Relaxed structures from a DFT study of these cases:
- a 2-atom In cluster on α-cristobalite SiO2(101) with 4.9 F per nm²
- a single In adatom on α-cristobalite SiO2(101) with 4.9 F per nm²
- a 3-atom In cluster on α-cristobalite SiO2(101) with 4.9 F per nm²
- a 4-atom In cluster on α-cristobalite SiO2(101) with 4.9 F per nm²
- a 5-atom In cluster on α-cristobalite SiO2(101) with 4.9 F per nm²
- a 6-atom In cluster on α-cristobalite SiO2(101) with 4.9 F per nm²

They can include metastable forms and reference structures, such as a clean host or a free molecule. Learned potentials proposed many of the starting structures, and made any amorphous part.

A slab (F8H8In4O56Si32, net moment 2 μB), relaxed in r2SCAN+rVV10 with the first 40 atoms held:
108
Lattice="12.8567 0 0 -2.0524 12.6918 0 0 0 26.7" pbc="T T F"
H 7.08 2.814 2
H 3.353 5.987 2
H -0.375 9.16 2
H 8.755 12.333 2
H 1.73 0.184 2.474
H 10.859 3.357 2.474
H 7.132 6.53 2.474
H 3.405 9.703 2.474
O 5.86 1.102 3.332
O 2.133 4.275 3.332
O 11.262 7.448 3.332
O 7.535 10.621 3.332
Si 6.589 2.542 3.355
Si 2.862 5.715 3.355
Si -0.866 8.888 3.355
Si 8.264 12.061 3.355
Si 2.254 0.294 3.843
O 9.267 0.518 3.774
Si 11.383 3.467 3.843
O 5.539 3.691 3.774
Si 7.656 6.64 3.843
O 1.812 6.864 3.774
Si 3.929 9.813 3.843
O 10.941 10.037 3.774
O 0 2.816 3.898
O 9.129 5.989 3.898
O 5.402 9.162 3.898
O 1.675 12.335 3.898
Si 5.232 0.017 4.345
O 2.383 1.84 4.29
Si 1.505 3.19 4.345
O 11.512 5.013 4.29
Si 10.634 6.363 4.345
O 7.785 8.186 4.29
Si 6.907 9.536 4.345
O 4.058 11.359 4.29
O 7.806 2.578 4.414
O 4.078 5.75 4.414
O 0.351 8.923 4.414
O 9.48 12.096 4.414
Si 9.104 1.719 4.846
Si 5.376 4.892 4.846
Si 1.649 8.065 4.846
Si 10.779 11.238 4.846
O 10.408 2.674 4.866
O 6.68 5.847 4.866
O 2.953 9.019 4.866
O -0.774 12.192 4.866
O 5.258 0.644 5.835
O 1.544 3.836 5.826
O 10.663 6.986 5.835
O 6.934 10.161 5.836
O 8.906 1.127 6.333
O 5.174 4.298 6.331
O 1.441 7.472 6.33
O 10.575 10.649 6.333
O 0.227 2.094 7.234
Si 4.698 0.36 7.32
Si 0.965 3.533 7.3
O 9.337 5.287 7.315
Si 10.095 6.715 7.32
O 5.63 8.449 7.319
Si 6.374 9.884 7.324
O 1.912 11.612 7.312
O 3.647 1.512 7.732
O -0.089 4.679 7.721
O 9.062 7.886 7.719
O 5.328 11.043 7.729
Si 9.502 1.286 7.829
Si 5.766 4.448 7.829
Si 2.042 7.614 7.825
Si -1.678 10.801 7.826
O 10.975 0.631 7.913
O 7.235 3.786 7.915
O 3.515 6.959 7.893
O -0.209 10.141 7.903
O 9.643 2.84 8.242
O 5.911 6 8.249
O -1.533 12.358 8.238
Si 12.495 1.008 8.27
Si 8.745 4.172 8.318
Si 5.022 7.338 8.313
O 2.182 9.164 8.255
Si 1.302 10.508 8.316
O 5.908 0.403 8.386
O 2.158 3.55 8.384
O 11.305 6.736 8.388
O 7.583 9.923 8.392
O 8.513 0.504 8.828
Si 3.476 2.719 8.79
O 4.768 3.674 8.827
Si -0.245 5.884 8.788
O 1.057 6.825 8.824
Si 8.892 9.078 8.798
O 10.193 10.024 8.834
Si 5.163 12.247 8.792
F -0.255 1.666 9.702
F 8.799 4.747 9.779
F 5.056 7.91 9.775
F 1.353 11.092 9.774
F 3.273 2.131 10.23
F -0.448 5.285 10.222
F 8.696 8.457 10.221
F 4.958 11.657 10.229
In 7.91 12.515 12.027
In 10.421 11.08 12.218
In 11.326 2.346 12.552
In 1.035 0.886 12.724

A slab (F8H8In4O56Si32, net moment 2 μB), relaxed in r2SCAN+rVV10 with the first 40 atoms held:
108
Lattice="12.8567 0 0 -2.0524 12.6918 0 0 0 26.7" pbc="T T F"
H 7.08 2.814 2
H 3.353 5.987 2
H -0.375 9.16 2
H 8.755 12.333 2
H 1.73 0.184 2.474
H 10.859 3.357 2.474
H 7.132 6.53 2.474
H 3.405 9.703 2.474
O 5.86 1.102 3.332
O 2.133 4.275 3.332
O 11.262 7.448 3.332
O 7.535 10.621 3.332
Si 6.589 2.542 3.355
Si 2.862 5.715 3.355
Si -0.866 8.888 3.355
Si 8.264 12.061 3.355
Si 2.254 0.294 3.843
O 9.267 0.518 3.774
Si 11.383 3.467 3.843
O 5.539 3.691 3.774
Si 7.656 6.64 3.843
O 1.812 6.864 3.774
Si 3.929 9.813 3.843
O 10.941 10.037 3.774
O 0 2.816 3.898
O 9.129 5.989 3.898
O 5.402 9.162 3.898
O 1.675 12.335 3.898
Si 5.232 0.017 4.345
O 2.383 1.84 4.29
Si 1.505 3.19 4.345
O 11.512 5.013 4.29
Si 10.634 6.363 4.345
O 7.785 8.186 4.29
Si 6.907 9.536 4.345
O 4.058 11.359 4.29
O 7.806 2.578 4.414
O 4.078 5.75 4.414
O 0.351 8.923 4.414
O 9.48 12.096 4.414
Si 9.103 1.718 4.846
Si 5.376 4.891 4.846
Si 1.649 8.064 4.846
Si 10.778 11.238 4.846
O 10.408 2.674 4.867
O 6.68 5.846 4.867
O 2.953 9.02 4.866
O -0.774 12.193 4.866
O 5.274 0.665 5.825
O 1.535 3.816 5.835
O 10.663 6.991 5.835
O 6.935 10.165 5.834
O 8.903 1.123 6.332
O 5.17 4.299 6.332
O 1.448 7.475 6.333
O 10.579 10.646 6.333
O 1.915 11.617 7.244
Si 4.702 0.366 7.302
O 0.22 2.116 7.323
Si 0.974 3.546 7.323
O 9.367 5.282 7.326
Si 10.11 6.717 7.325
O 5.651 8.445 7.322
Si 6.382 9.885 7.323
O 3.649 1.512 7.724
O -0.061 4.714 7.727
O 9.064 7.875 7.733
O 5.331 11.037 7.735
Si 9.505 1.276 7.826
Si 5.78 4.444 7.823
Si 2.059 7.63 7.823
Si -1.67 10.806 7.824
O 10.974 0.613 7.906
O 7.251 3.786 7.886
O 3.528 6.969 7.895
O -0.197 10.149 7.898
O 9.651 2.83 8.241
O 5.921 5.995 8.249
O 2.205 9.187 8.233
O -1.527 12.36 8.236
Si 12.482 0.998 8.319
Si 8.757 4.164 8.312
Si 5.038 7.336 8.318
Si 1.32 10.527 8.271
O 5.901 0.391 8.382
O 2.189 3.574 8.385
O 11.323 6.761 8.387
O 7.597 9.936 8.383
O 8.511 0.505 8.831
Si 3.493 2.719 8.788
O 4.798 3.657 8.828
Si -0.228 5.913 8.798
O 1.076 6.855 8.836
Si 8.9 9.083 8.793
O 10.203 10.025 8.831
Si 5.162 12.246 8.792
F 1.414 11.174 9.708
F 12.527 1.565 9.783
F 8.787 4.727 9.779
F 5.081 7.91 9.78
F 3.285 2.122 10.224
F -0.43 5.303 10.227
F 8.691 8.498 10.231
F 4.953 11.659 10.232
In -1.277 9.609 12.059
In 1.13 7.976 12.19
In 0.278 12.001 12.603
In 2.729 10.335 12.721

A slab (F8H8In4O56Si32, net moment 2 μB), relaxed in r2SCAN+rVV10 with the first 40 atoms held:
108
Lattice="12.8567 0 0 -2.0524 12.6918 0 0 0 26.7" pbc="T T F"
H 7.08 2.814 2
H 3.353 5.987 2
H -0.375 9.16 2
H 8.755 12.333 2
H 1.73 0.184 2.474
H 10.859 3.357 2.474
H 7.132 6.53 2.474
H 3.405 9.703 2.474
O 5.86 1.102 3.332
O 2.133 4.275 3.332
O 11.262 7.448 3.332
O 7.535 10.621 3.332
Si 6.589 2.542 3.355
Si 2.862 5.715 3.355
Si -0.866 8.888 3.355
Si 8.264 12.061 3.355
Si 2.254 0.294 3.843
O 9.267 0.518 3.774
Si 11.383 3.467 3.843
O 5.539 3.691 3.774
Si 7.656 6.64 3.843
O 1.812 6.864 3.774
Si 3.929 9.813 3.843
O 10.941 10.037 3.774
O 0 2.816 3.898
O 9.129 5.989 3.898
O 5.402 9.162 3.898
O 1.675 12.335 3.898
Si 5.232 0.017 4.345
O 2.383 1.84 4.29
Si 1.505 3.19 4.345
O 11.512 5.013 4.29
Si 10.634 6.363 4.345
O 7.785 8.186 4.29
Si 6.907 9.536 4.345
O 4.058 11.359 4.29
O 7.806 2.578 4.414
O 4.078 5.75 4.414
O 0.351 8.923 4.414
O 9.48 12.096 4.414
Si 9.104 1.719 4.846
Si 5.377 4.892 4.846
Si 1.649 8.064 4.846
Si 10.778 11.237 4.846
O 10.408 2.673 4.867
O 6.68 5.847 4.867
O 2.953 9.02 4.866
O -0.774 12.193 4.866
O 5.264 0.646 5.833
O 1.532 3.822 5.832
O 10.667 7.001 5.83
O 6.937 10.164 5.833
O 8.902 1.129 6.334
O 5.181 4.3 6.334
O 1.447 7.471 6.332
O 10.577 10.644 6.332
Si 4.703 0.377 7.32
O 0.235 2.118 7.325
Si 0.974 3.555 7.321
O 9.365 5.287 7.297
Si 10.105 6.724 7.316
O 5.631 8.462 7.325
Si 6.377 9.896 7.322
O 1.906 11.635 7.324
O 3.657 1.538 7.718
O -0.069 4.714 7.727
O 9.06 7.883 7.726
O 5.333 11.059 7.72
Si 9.512 1.286 7.825
Si 5.787 4.46 7.827
Si 2.054 7.629 7.824
Si -1.672 10.801 7.823
O 10.981 0.622 7.896
O 7.258 3.803 7.91
O 3.522 6.965 7.899
O -0.203 10.137 7.898
O 9.66 2.841 8.236
O 5.926 6.013 8.242
O 2.203 9.184 8.235
O -1.524 12.356 8.233
Si 12.49 0.997 8.313
Si 8.773 4.179 8.306
Si 5.029 7.345 8.319
Si 1.305 10.515 8.313
O 5.915 0.421 8.385
O 2.191 3.6 8.381
O 11.314 6.763 8.384
O 7.589 9.936 8.386
O 8.528 0.506 8.833
Si 3.493 2.742 8.78
O 4.798 3.678 8.831
Si -0.235 5.917 8.794
O 1.065 6.862 8.836
Si 8.896 9.086 8.792
O 10.196 10.032 8.834
Si 5.171 12.263 8.785
F 12.534 1.558 9.781
F 8.846 4.781 9.758
F 5.067 7.913 9.783
F 1.347 11.078 9.781
F 3.269 2.137 10.213
F -0.441 5.322 10.228
F 8.688 8.492 10.227
F 4.961 11.652 10.217
In 6.592 3.443 11.92
In 7.494 0.799 12.769
In 3.984 3.05 13.128
In 4.866 0.362 13.91

A slab (F8H8In4O56Si32, net moment 2 μB), relaxed in PBEsol with the first 40 atoms held:
108
Lattice="12.8567 0 0 -2.0524 12.6918 0 0 0 26.7" pbc="T T F"
H 7.08 2.814 2
H 3.353 5.987 2
H -0.375 9.16 2
H 8.755 12.333 2
H 1.73 0.184 2.474
H 10.859 3.357 2.474
H 7.132 6.53 2.474
H 3.405 9.703 2.474
O 5.86 1.102 3.332
O 2.133 4.275 3.332
O 11.262 7.448 3.332
O 7.535 10.621 3.332
Si 6.589 2.542 3.355
Si 2.862 5.715 3.355
Si -0.866 8.888 3.355
Si 8.264 12.061 3.355
Si 2.254 0.294 3.843
O 9.267 0.518 3.774
Si 11.383 3.467 3.843
O 5.539 3.691 3.774
Si 7.656 6.64 3.843
O 1.812 6.864 3.774
Si 3.929 9.813 3.843
O 10.941 10.037 3.774
O 0 2.816 3.898
O 9.129 5.989 3.898
O 5.402 9.162 3.898
O 1.675 12.335 3.898
Si 5.232 0.017 4.345
O 2.383 1.84 4.29
Si 1.505 3.19 4.345
O 11.512 5.013 4.29
Si 10.634 6.363 4.345
O 7.785 8.186 4.29
Si 6.907 9.536 4.345
O 4.058 11.359 4.29
O 7.806 2.578 4.414
O 4.078 5.75 4.414
O 0.351 8.923 4.414
O 9.48 12.096 4.414
Si 9.107 1.718 4.859
O 10.414 2.676 4.882
Si 5.379 4.891 4.859
O 6.686 5.848 4.882
Si 1.652 8.064 4.858
O 2.96 9.021 4.883
Si 10.781 11.237 4.859
O -0.768 12.194 4.882
O 5.258 0.637 5.847
O 1.543 3.829 5.839
O 10.662 6.98 5.847
O 6.934 10.154 5.848
O 8.908 1.132 6.356
O 5.175 4.303 6.355
O 1.443 7.477 6.354
O 10.577 10.654 6.357
Si 4.706 0.369 7.346
O 0.225 2.102 7.287
Si 0.971 3.542 7.325
Si 10.101 6.725 7.346
Si 6.381 9.893 7.349
O 9.334 5.297 7.365
O 5.629 8.458 7.37
O 1.912 11.621 7.362
O 3.651 1.531 7.749
O -0.085 4.699 7.738
O 9.066 7.906 7.737
O 5.332 11.062 7.747
O 10.981 0.62 7.947
Si 9.51 1.295 7.859
O 7.24 3.776 7.948
Si 5.773 4.456 7.859
O 3.52 6.948 7.927
Si 2.05 7.623 7.855
O -0.203 10.131 7.936
Si -1.671 10.809 7.856
Si 12.497 1.012 8.331
O 9.665 2.85 8.282
O 5.934 6.01 8.29
O 2.205 9.174 8.296
O -1.511 12.368 8.28
O 5.918 0.431 8.418
O 2.168 3.578 8.416
Si 8.747 4.176 8.372
O 11.314 6.764 8.419
Si 5.024 7.341 8.368
O 7.592 9.951 8.423
Si 1.305 10.512 8.371
Si 3.482 2.731 8.825
Si -0.239 5.896 8.822
Si 8.898 9.091 8.834
Si 5.17 12.26 8.827
O 8.524 0.52 8.878
O 4.778 3.69 8.876
O 1.067 6.841 8.873
O 10.204 10.041 8.885
F 12.588 1.649 9.78
F 8.789 4.733 9.848
F 5.048 7.896 9.846
F 1.344 11.077 9.844
F 3.271 2.138 10.272
F -0.451 5.295 10.263
F 8.693 8.463 10.263
F 4.958 11.665 10.271
In 7.886 12.509 12.181
In 10.395 11.067 12.365
In 11.315 2.333 12.698
In 1.015 0.867 12.875

A slab (F8H8In4O56Si32, net moment 2 μB), relaxed in rev-vdW-DF2 with the first 40 atoms held:
108
Lattice="12.8567 0 0 -2.0524 12.6918 0 0 0 26.7" pbc="T T F"
H 7.08 2.814 2
H 3.353 5.987 2
H -0.375 9.16 2
H 8.755 12.333 2
H 1.73 0.184 2.474
H 10.859 3.357 2.474
H 7.132 6.53 2.474
H 3.405 9.703 2.474
O 5.86 1.102 3.332
O 2.133 4.275 3.332
O 11.262 7.448 3.332
O 7.535 10.621 3.332
Si 6.589 2.542 3.355
Si 2.862 5.715 3.355
Si -0.866 8.888 3.355
Si 8.264 12.061 3.355
Si 2.254 0.294 3.843
O 9.267 0.518 3.774
Si 11.383 3.467 3.843
O 5.539 3.691 3.774
Si 7.656 6.64 3.843
O 1.812 6.864 3.774
Si 3.929 9.813 3.843
O 10.941 10.037 3.774
O 0 2.816 3.898
O 9.129 5.989 3.898
O 5.402 9.162 3.898
O 1.675 12.335 3.898
Si 5.232 0.017 4.345
O 2.383 1.84 4.29
Si 1.505 3.19 4.345
O 11.512 5.013 4.29
Si 10.634 6.363 4.345
O 7.785 8.186 4.29
Si 6.907 9.536 4.345
O 4.058 11.359 4.29
O 7.806 2.578 4.414
O 4.078 5.75 4.414
O 0.351 8.923 4.414
O 9.48 12.096 4.414
Si 9.105 1.715 4.865
O 10.415 2.675 4.892
Si 5.377 4.888 4.865
O 6.688 5.848 4.892
Si 1.65 8.061 4.865
O 2.961 9.02 4.892
Si 10.779 11.234 4.865
O -0.766 12.193 4.892
O 5.26 0.651 5.846
O 1.543 3.837 5.84
O 10.663 6.994 5.846
O 6.935 10.169 5.846
O 8.893 1.111 6.357
O 5.167 4.285 6.357
O 1.434 7.459 6.357
O 10.566 10.632 6.358
Si 4.689 0.369 7.338
O 0.22 2.089 7.272
Si 0.956 3.54 7.324
O 9.334 5.279 7.335
Si 10.086 6.722 7.339
O 5.623 8.445 7.336
Si 6.365 9.892 7.341
O 1.904 11.609 7.332
O 3.622 1.525 7.742
O -0.111 4.693 7.736
O 9.033 7.891 7.735
O 5.301 11.053 7.74
O 10.98 0.582 7.932
Si 9.509 1.267 7.858
O 7.245 3.747 7.943
Si 5.776 4.434 7.861
O 3.522 6.92 7.925
Si 2.05 7.602 7.859
O -0.203 10.098 7.928
Si -1.673 10.783 7.858
Si 12.499 0.991 8.317
O 9.679 2.829 8.27
O 5.948 5.995 8.282
Si 5.032 7.327 8.35
O 2.218 9.161 8.288
O -1.499 12.347 8.273
O 5.895 0.429 8.425
O 2.149 3.58 8.426
Si 8.758 4.157 8.354
O 11.293 6.764 8.426
O 7.569 9.948 8.429
Si 1.309 10.498 8.352
Si 3.464 2.723 8.83
Si -0.26 5.89 8.828
Si 8.875 9.079 8.837
Si 5.147 12.249 8.831
O 8.514 0.501 8.882
O 4.771 3.674 8.88
O 1.057 6.829 8.879
O 10.193 10.02 8.887
F 12.578 1.634 9.77
F 8.807 4.734 9.829
F 5.064 7.907 9.825
F 1.349 11.085 9.824
F 3.256 2.115 10.276
F -0.474 5.277 10.27
F 8.666 8.447 10.27
F 4.932 11.642 10.274
In 7.936 12.643 12.229
In 10.506 11.171 12.389
In 11.392 2.5 12.82
In 1.14 1.006 12.978

A slab (F8H8In4O56Si32, net moment 2 μB), relaxed in PBEsol with the first 40 atoms held:
108
Lattice="12.8567 0 0 -2.0524 12.6918 0 0 0 26.7" pbc="T T F"
H 7.08 2.814 2
H 3.353 5.987 2
H -0.375 9.16 2
H 8.755 12.333 2
H 1.73 0.184 2.474
H 10.859 3.357 2.474
H 7.132 6.53 2.474
H 3.405 9.703 2.474
O 5.86 1.102 3.332
O 2.133 4.275 3.332
O 11.262 7.448 3.332
O 7.535 10.621 3.332
Si 6.589 2.542 3.355
Si 2.862 5.715 3.355
Si -0.866 8.888 3.355
Si 8.264 12.061 3.355
Si 2.254 0.294 3.843
O 9.267 0.518 3.774
Si 11.383 3.467 3.843
O 5.539 3.691 3.774
Si 7.656 6.64 3.843
O 1.812 6.864 3.774
Si 3.929 9.813 3.843
O 10.941 10.037 3.774
O 0 2.816 3.898
O 9.129 5.989 3.898
O 5.402 9.162 3.898
O 1.675 12.335 3.898
Si 5.232 0.017 4.345
O 2.383 1.84 4.29
Si 1.505 3.19 4.345
O 11.512 5.013 4.29
Si 10.634 6.363 4.345
O 7.785 8.186 4.29
Si 6.907 9.536 4.345
O 4.058 11.359 4.29
O 7.806 2.578 4.414
O 4.078 5.75 4.414
O 0.351 8.923 4.414
O 9.48 12.096 4.414
Si 9.107 1.718 4.858
O 10.414 2.675 4.882
Si 5.379 4.891 4.859
O 6.686 5.849 4.882
Si 1.652 8.064 4.858
O 2.959 9.022 4.882
Si 10.781 11.237 4.858
O -0.768 12.194 4.882
O 5.261 0.639 5.846
O 1.534 3.814 5.845
O 10.666 6.988 5.845
O 6.936 10.158 5.846
O 8.905 1.133 6.355
O 5.179 4.304 6.357
O 1.449 7.477 6.355
O 10.579 10.65 6.354
Si 4.711 0.381 7.348
Si 0.985 3.556 7.347
Si 10.112 6.724 7.344
Si 6.385 9.898 7.348
O 0.239 2.118 7.369
O 9.361 5.288 7.352
O 5.63 8.465 7.365
O 1.905 11.639 7.368
O 3.664 1.55 7.747
O -0.063 4.723 7.747
O 9.065 7.892 7.746
O 5.34 11.069 7.749
O 10.988 0.612 7.925
Si 9.518 1.29 7.854
O 7.259 3.785 7.932
Si 5.79 4.462 7.856
O 3.527 6.954 7.928
Si 2.06 7.634 7.853
O -0.198 10.126 7.926
Si -1.667 10.805 7.852
O 9.679 2.845 8.278
O 5.947 6.018 8.28
O 2.222 9.189 8.278
O -1.506 12.36 8.279
O 5.927 0.436 8.417
Si 12.493 0.998 8.366
O 2.203 3.616 8.412
Si 8.767 4.174 8.362
O 11.323 6.777 8.418
Si 5.032 7.345 8.365
O 7.6 9.951 8.417
Si 1.307 10.517 8.365
Si 3.502 2.748 8.828
Si -0.227 5.918 8.831
Si 8.904 9.088 8.829
Si 5.179 12.267 8.83
O 8.537 0.52 8.88
O 4.808 3.693 8.884
O 1.073 6.872 8.881
O 10.207 10.039 8.88
F 12.524 1.548 9.846
F 8.809 4.745 9.835
F 5.062 7.901 9.843
F 1.334 11.065 9.845
F 3.273 2.148 10.269
F -0.437 5.322 10.273
F 8.693 8.493 10.272
F 4.967 11.664 10.272
In 6.549 3.325 12.361
In 7.41 0.678 13.221
In 3.943 2.921 13.582
In 4.809 0.274 14.446

A slab (F8H8In4O56Si32, net moment 2 μB), relaxed in rev-vdW-DF2 with the first 40 atoms held:
108
Lattice="12.8567 0 0 -2.0524 12.6918 0 0 0 26.7" pbc="T T F"
H 7.08 2.814 2
H 3.353 5.987 2
H -0.375 9.16 2
H 8.755 12.333 2
H 1.73 0.184 2.474
H 10.859 3.357 2.474
H 7.132 6.53 2.474
H 3.405 9.703 2.474
O 5.86 1.102 3.332
O 2.133 4.275 3.332
O 11.262 7.448 3.332
O 7.535 10.621 3.332
Si 6.589 2.542 3.355
Si 2.862 5.715 3.355
Si -0.866 8.888 3.355
Si 8.264 12.061 3.355
Si 2.254 0.294 3.843
O 9.267 0.518 3.774
Si 11.383 3.467 3.843
O 5.539 3.691 3.774
Si 7.656 6.64 3.843
O 1.812 6.864 3.774
Si 3.929 9.813 3.843
O 10.941 10.037 3.774
O 0 2.816 3.898
O 9.129 5.989 3.898
O 5.402 9.162 3.898
O 1.675 12.335 3.898
Si 5.232 0.017 4.345
O 2.383 1.84 4.29
Si 1.505 3.19 4.345
O 11.512 5.013 4.29
Si 10.634 6.363 4.345
O 7.785 8.186 4.29
Si 6.907 9.536 4.345
O 4.058 11.359 4.29
O 7.806 2.578 4.414
O 4.078 5.75 4.414
O 0.351 8.923 4.414
O 9.48 12.096 4.414
Si 9.105 1.715 4.865
O 10.415 2.675 4.892
Si 5.378 4.888 4.865
O 6.688 5.848 4.892
Si 1.65 8.061 4.865
O 2.961 9.021 4.892
Si 10.78 11.234 4.865
O -0.767 12.194 4.892
O 5.265 0.65 5.845
O 1.532 3.825 5.845
O 10.667 7.005 5.842
O 6.937 10.168 5.846
O 8.892 1.116 6.359
O 5.17 4.287 6.36
O 1.438 7.459 6.357
O 10.567 10.632 6.357
Si 4.689 0.376 7.337
O 0.225 2.104 7.341
Si 0.964 3.552 7.339
O 9.352 5.273 7.309
Si 10.09 6.723 7.332
O 5.617 8.448 7.34
Si 6.361 9.893 7.338
O 1.897 11.621 7.338
O 3.626 1.539 7.729
O -0.099 4.712 7.74
O 9.026 7.88 7.738
O 5.302 11.06 7.733
O 10.978 0.58 7.933
Si 9.509 1.269 7.859
O 7.255 3.759 7.942
Si 5.783 4.44 7.862
O 3.52 6.923 7.934
Si 2.052 7.612 7.859
O -0.204 10.095 7.934
Si -1.674 10.783 7.858
O 9.681 2.829 8.28
Si 8.772 4.166 8.343
O 5.948 6 8.286
O 2.227 9.172 8.28
O -1.502 12.343 8.28
O 5.894 0.434 8.426
Si 12.49 0.983 8.351
O 2.174 3.612 8.423
O 11.29 6.772 8.426
Si 5.03 7.331 8.358
O 7.566 9.947 8.427
Si 1.307 10.501 8.351
Si 3.473 2.732 8.823
Si -0.257 5.908 8.831
Si 8.873 9.077 8.829
Si 5.148 12.255 8.825
O 8.516 0.502 8.884
O 4.791 3.667 8.886
O 1.055 6.853 8.885
O 10.187 10.021 8.883
F 12.531 1.557 9.828
F 8.835 4.774 9.806
F 5.068 7.91 9.833
F 1.349 11.078 9.829
F 3.242 2.107 10.261
F -0.467 5.296 10.272
F 8.659 8.466 10.27
F 4.932 11.631 10.265
In 6.518 3.626 12.214
In 7.419 0.906 12.991
In 3.843 3.147 13.374
In 4.743 0.411 14.129

A slab (F8H8In5O56Si32, net moment 1 μB), relaxed in r2SCAN+rVV10 with the first 40 atoms held:
109
Lattice="12.8567 0 0 -2.0524 12.6918 0 0 0 26.7" pbc="T T F"
H 7.08 2.814 2
H 3.353 5.987 2
H -0.375 9.16 2
H 8.755 12.333 2
H 1.73 0.184 2.474
H 10.859 3.357 2.474
H 7.132 6.53 2.474
H 3.405 9.703 2.474
O 5.86 1.102 3.332
O 2.133 4.275 3.332
O 11.262 7.448 3.332
O 7.535 10.621 3.332
Si 6.589 2.542 3.355
Si 2.862 5.715 3.355
Si -0.866 8.888 3.355
Si 8.264 12.061 3.355
Si 2.254 0.294 3.843
O 9.267 0.518 3.774
Si 11.383 3.467 3.843
O 5.539 3.691 3.774
Si 7.656 6.64 3.843
O 1.812 6.864 3.774
Si 3.929 9.813 3.843
O 10.941 10.037 3.774
O 0 2.816 3.898
O 9.129 5.989 3.898
O 5.402 9.162 3.898
O 1.675 12.335 3.898
Si 5.232 0.017 4.345
O 2.383 1.84 4.29
Si 1.505 3.19 4.345
O 11.512 5.013 4.29
Si 10.634 6.363 4.345
O 7.785 8.186 4.29
Si 6.907 9.536 4.345
O 4.058 11.359 4.29
O 7.806 2.578 4.414
O 4.078 5.75 4.414
O 0.351 8.923 4.414
O 9.48 12.096 4.414
Si 9.105 1.719 4.846
Si 5.376 4.891 4.846
Si 1.649 8.064 4.846
Si 10.778 11.238 4.846
O 10.408 2.675 4.866
O 6.68 5.847 4.867
O 2.953 9.019 4.867
O -0.773 12.192 4.866
O 5.26 0.644 5.835
O 1.545 3.834 5.827
O 10.661 6.987 5.836
O 6.932 10.164 5.835
O 8.91 1.125 6.332
O 5.173 4.296 6.331
O 1.444 7.47 6.331
O 10.574 10.647 6.332
Si 4.704 0.362 7.323
O 0.246 2.089 7.251
Si 0.976 3.531 7.306
O 9.353 5.278 7.32
Si 10.103 6.709 7.325
O 5.643 8.444 7.32
Si 6.382 9.882 7.325
O 1.921 11.612 7.319
O 3.653 1.512 7.736
O -0.079 4.676 7.729
O 9.062 7.868 7.736
O 5.329 11.031 7.742
Si 9.514 1.28 7.826
Si 5.776 4.442 7.825
Si 2.052 7.612 7.823
Si -1.67 10.794 7.823
O 10.988 0.627 7.9
O 7.245 3.78 7.899
O 3.525 6.955 7.887
O -0.2 10.133 7.886
O 9.654 2.834 8.242
O 5.923 5.995 8.246
O -1.522 12.349 8.238
Si 12.505 1 8.28
Si 8.753 4.163 8.316
Si 5.032 7.331 8.31
O 2.195 9.163 8.252
Si 1.307 10.502 8.311
O 5.915 0.405 8.387
O 2.177 3.56 8.384
O 11.319 6.737 8.387
O 7.596 9.923 8.385
O 8.519 0.5 8.819
Si 3.487 2.72 8.795
O 4.785 3.669 8.831
Si -0.234 5.884 8.791
O 1.071 6.825 8.827
Si 8.902 9.075 8.8
O 10.211 10.007 8.829
Si 5.171 12.249 8.791
F -0.247 1.647 9.716
F 8.788 4.735 9.78
F 5.064 7.902 9.775
F 1.342 11.076 9.775
F 3.282 2.134 10.235
F -0.434 5.294 10.23
F 8.69 8.477 10.234
F 4.951 11.666 10.235
In 8.645 11.863 11.827
In 9.844 1.796 12.414
In -1.526 12.394 12.58
In -0.31 2.402 13.079
In 6.024 12.12 13.307
